Relaxed structures: Ta4Ni

In Ta4Ni, every Ni atom was replaced by Pd or Au. Each began in the structure of Ta4Ni, and the atoms and the lattice relaxed within its symmetry.

Ta4Pd (Fmmm), relaxed in PBEsol (VASP):
{"group": "Fmmm", "cell": {"a": 3.402, "b": 4.49, "c": 22.252}, "sites": [["Pd", "4a", 0, 0, 0], ["Ta", "8i", 0, 0, 0.1974], ["Ta", "8i", 0, 0, 0.4042]]}

Ta4Au (Fmmm), relaxed in PBEsol (VASP):
{"group": "Fmmm", "cell": {"a": 3.434, "b": 4.482, "c": 22.679}, "sites": [["Au", "4a", 0, 0, 0], ["Ta", "8i", 0, 0, 0.1989], ["Ta", "8i", 0, 0, 0.4003]]}

Ta4Pd (Fmmm), held on the lattice of Ta4Ni, relaxed in r2SCAN (VASP):
{"group": "Fmmm", "cell": {"a": 3.483, "b": 4.408, "c": 21.594}, "sites": [["Pd", "4a", 0, 0, 0], ["Ta", "8i", 0, 0, 0.1972], ["Ta", "8i", 0, 0, 0.4046]]}

Ta4Pd (Fmmm), held on the lattice of Ta4Ni, relaxed in PBEsol (VASP):
{"group": "Fmmm", "cell": {"a": 3.44, "b": 4.384, "c": 21.525}, "sites": [["Pd", "4a", 0, 0, 0], ["Ta", "8i", 0, 0, 0.1973], ["Ta", "8i", 0, 0, 0.4046]]}
